Relaxed crystal structures

Be2TeS (I-42d), relaxed in r2SCANh:
{"group": "I-42d", "cell": {"a": 5.257, "c": 10.478}, "sites": [["Be", "8d", 0.2965, 0.25, 0.125], ["Te", "4a", 0, 0, 0], ["S", "4b", 0, 0, 0.5]]}

Be15SnTe8S8 (C2), relaxed in r2SCANh:
{"group": "C2", "cell": {"a": 10.742, "b": 10.552, "c": 11.758, "beta": 114.69}, "sites": [["Be", "2a", 0, 0, 0], ["Be", "2a", 0, 0.498, 0], ["Be", "2b", 0, 0.7469, 0.5], ["Be", "4c", 0.1204, 0.724, 0.2337], ["Be", "4c", 0.1468, 0.2286, 0.2496], ["Be", "4c", 0.1562, 0.9749, 0.7529], ["Be", "4c", 0.1638, 0.4817, 0.7597], ["Be", "4c", 0.2372, 0.9562, 0.4932], ["Be", "4c", 0.2407, 0.2054, 0.9909], ["Sn", "2b", 0, 0.3007, 0.5], ["Te", "4c", 0.0553, 0.0976, 0.3675], ["Te", "4c", 0.0585, 0.5953, 0.3754], ["Te", "4c", 0.0595, 0.3525, 0.8699], ["Te", "4c", 0.081, 0.8502, 0.8867], ["S", "4c", 0.1816, 0.1067, 0.1188], ["S", "4c", 0.1831, 0.5998, 0.1235], ["S", "4c", 0.1872, 0.8489, 0.623], ["S", "4c", 0.2495, 0.3668, 0.6651]]}

Be16OTe8S7 (I-4), relaxed in r2SCANh:
{"group": "I-4", "cell": {"a": 7.364, "c": 20.583}, "sites": [["Be", "8g", 0.0174, 0.1906, 0.052], ["Be", "8g", 0.0234, 0.7289, 0.8119], ["Be", "8g", 0.024, 0.2291, 0.5627], ["Be", "8g", 0.026, 0.7199, 0.3163], ["O", "2a", 0, 0, 0], ["Te", "4e", 0, 0, 0.2545], ["Te", "4f", 0, 0.5, 0.0004], ["Te", "8g", 0.2444, 0.755, 0.1225], ["S", "2b", 0, 0, 0.5], ["S", "2c", 0, 0.5, 0.25], ["S", "2d", 0, 0.5, 0.75], ["S", "8g", 0.2421, 0.2422, 0.1215]]}

PbBe15Te8S8 (C2), relaxed in r2SCANh:
{"group": "C2", "cell": {"a": 10.756, "b": 10.603, "c": 11.767, "beta": 114.71}, "sites": [["Pb", "2a", 0, 0, 0], ["Be", "2a", 0, 0.4451, 0], ["Be", "2b", 0, 0.196, 0.5], ["Be", "2b", 0, 0.6977, 0.5], ["Be", "4c", 0.1208, 0.4222, 0.7332], ["Be", "4c", 0.1465, 0.9262, 0.7492], ["Be", "4c", 0.1565, 0.6717, 0.2536], ["Be", "4c", 0.1647, 0.181, 0.2611], ["Be", "4c", 0.2346, 0.6546, 0.9914], ["Be", "4c", 0.2401, 0.9034, 0.4897], ["Te", "4c", 0.0542, 0.7937, 0.8645], ["Te", "4c", 0.0593, 0.051, 0.3696], ["Te", "4c", 0.0593, 0.294, 0.8757], ["Te", "4c", 0.0818, 0.5473, 0.3877], ["S", "4c", 0.1812, 0.8055, 0.6175], ["S", "4c", 0.1833, 0.2973, 0.6237], ["S", "4c", 0.1872, 0.5467, 0.1227], ["S", "4c", 0.2471, 0.5682, 0.8318]]}

HgBe15Te8S8 (C2), relaxed in r2SCANh:
{"group": "C2", "cell": {"a": 10.655, "b": 10.639, "c": 11.82, "beta": 116.34}, "sites": [["Hg", "2a", 0, 0, 0], ["Be", "2a", 0, 0.497, 0], ["Be", "2b", 0, 0.2467, 0.5], ["Be", "2b", 0, 0.7473, 0.5], ["Be", "4c", 0.1372, 0.4746, 0.7433], ["Be", "4c", 0.15, 0.976, 0.7464], ["Be", "4c", 0.1522, 0.2305, 0.256], ["Be", "4c", 0.1521, 0.7204, 0.2539], ["Be", "4c", 0.2451, 0.9515, 0.4923], ["Be", "4c", 0.2464, 0.7021, 0.9965], ["Te", "4c", 0.0599, 0.1008, 0.3724], ["Te", "4c", 0.0628, 0.3488, 0.8761], ["Te", "4c", 0.0634, 0.838, 0.8588], ["Te", "4c", 0.0716, 0.5965, 0.3827], ["S", "4c", 0.1863, 0.3481, 0.626], ["S", "4c", 0.1859, 0.8529, 0.6185], ["S", "4c", 0.1869, 0.599, 0.1239], ["S", "4c", 0.2155, 0.1125, 0.1467]]}

CdBe15Te8S8 (C2), relaxed in r2SCANh:
{"group": "C2", "cell": {"a": 10.656, "b": 10.632, "c": 11.811, "beta": 116.28}, "sites": [["Cd", "2a", 0, 0, 0], ["Be", "2a", 0, 0.4906, 0], ["Be", "2b", 0, 0.2405, 0.5], ["Be", "2b", 0, 0.7408, 0.5], ["Be", "4c", 0.1366, 0.4679, 0.7428], ["Be", "4c", 0.1496, 0.9692, 0.747], ["Be", "4c", 0.1516, 0.7145, 0.2534], ["Be", "4c", 0.153, 0.2241, 0.2563], ["Be", "4c", 0.245, 0.6964, 0.996], ["Be", "4c", 0.2452, 0.9453, 0.4926], ["Te", "4c", 0.06, 0.0944, 0.3725], ["Te", "4c", 0.0625, 0.3419, 0.876], ["Te", "4c", 0.0626, 0.8336, 0.8609], ["Te", "4c", 0.0717, 0.5903, 0.3825], ["S", "4c", 0.1862, 0.3417, 0.6258], ["S", "4c", 0.1856, 0.8465, 0.6188], ["S", "4c", 0.1868, 0.5925, 0.1238], ["S", "4c", 0.2162, 0.1059, 0.1468]]}

MgBe15Te8S8 (C2), relaxed in r2SCANh:
{"group": "C2", "cell": {"a": 10.639, "b": 10.598, "c": 11.791, "beta": 116.25}, "sites": [["Mg", "2a", 0, 0, 0], ["Be", "2a", 0, 0.4827, 0], ["Be", "2b", 0, 0.2328, 0.5], ["Be", "2b", 0, 0.7329, 0.5], ["Be", "4c", 0.1373, 0.4595, 0.7431], ["Be", "4c", 0.149, 0.9608, 0.7481], ["Be", "4c", 0.1502, 0.708, 0.2521], ["Be", "4c", 0.1535, 0.2153, 0.2558], ["Be", "4c", 0.2442, 0.6889, 0.9962], ["Be", "4c", 0.2458, 0.9377, 0.4941], ["Te", "4c", 0.0605, 0.0864, 0.3729], ["Te", "4c", 0.0618, 0.3335, 0.8757], ["Te", "4c", 0.062, 0.8298, 0.866], ["Te", "4c", 0.0705, 0.5831, 0.381], ["S", "4c", 0.1854, 0.8382, 0.6199], ["S", "4c", 0.1864, 0.334, 0.6255], ["S", "4c", 0.1867, 0.5846, 0.124], ["S", "4c", 0.2132, 0.0956, 0.144]]}

ZnBe15Te8S8 (C2), relaxed in r2SCANh:
{"group": "C2", "cell": {"a": 10.592, "b": 10.58, "c": 11.769, "beta": 116.51}, "sites": [["Zn", "2a", 0, 0, 0], ["Be", "2a", 0, 0.4981, 0], ["Be", "2b", 0, 0.248, 0.5], ["Be", "2b", 0, 0.7482, 0.5], ["Be", "4c", 0.1423, 0.4755, 0.7465], ["Be", "4c", 0.1491, 0.976, 0.7482], ["Be", "4c", 0.1504, 0.2287, 0.2531], ["Be", "4c", 0.1498, 0.7233, 0.2519], ["Be", "4c", 0.2475, 0.9524, 0.496], ["Be", "4c", 0.2481, 0.7027, 0.9984], ["Te", "4c", 0.0612, 0.101, 0.3736], ["Te", "4c", 0.0625, 0.3499, 0.8755], ["Te", "4c", 0.0634, 0.8447, 0.8674], ["Te", "4c", 0.0672, 0.5988, 0.3789], ["S", "4c", 0.1869, 0.3496, 0.6256], ["S", "4c", 0.1871, 0.6, 0.1245], ["S", "4c", 0.1866, 0.8521, 0.6216], ["S", "4c", 0.2019, 0.1072, 0.1359]]}

Be16Te7SeS8 (I-4), relaxed in r2SCANh:
{"group": "I-4", "cell": {"a": 7.399, "c": 20.818}, "sites": [["Be", "8g", 0.0212, 0.2398, 0.6912], ["Be", "8g", 0.0234, 0.2256, 0.1875], ["Be", "8g", 0.0229, 0.7257, 0.9379], ["Be", "8g", 0.0239, 0.7296, 0.4358], ["Te", "2a", 0, 0, 0], ["Te", "2b", 0, 0, 0.5], ["Te", "2c", 0, 0.5, 0.25], ["Te", "8g", 0.2479, 0.2518, 0.874], ["Se", "2d", 0, 0.5, 0.75], ["S", "4e", 0, 0, 0.2498], ["S", "4f", 0, 0.5, 0.0018], ["S", "8g", 0.2467, 0.7469, 0.8735]]}
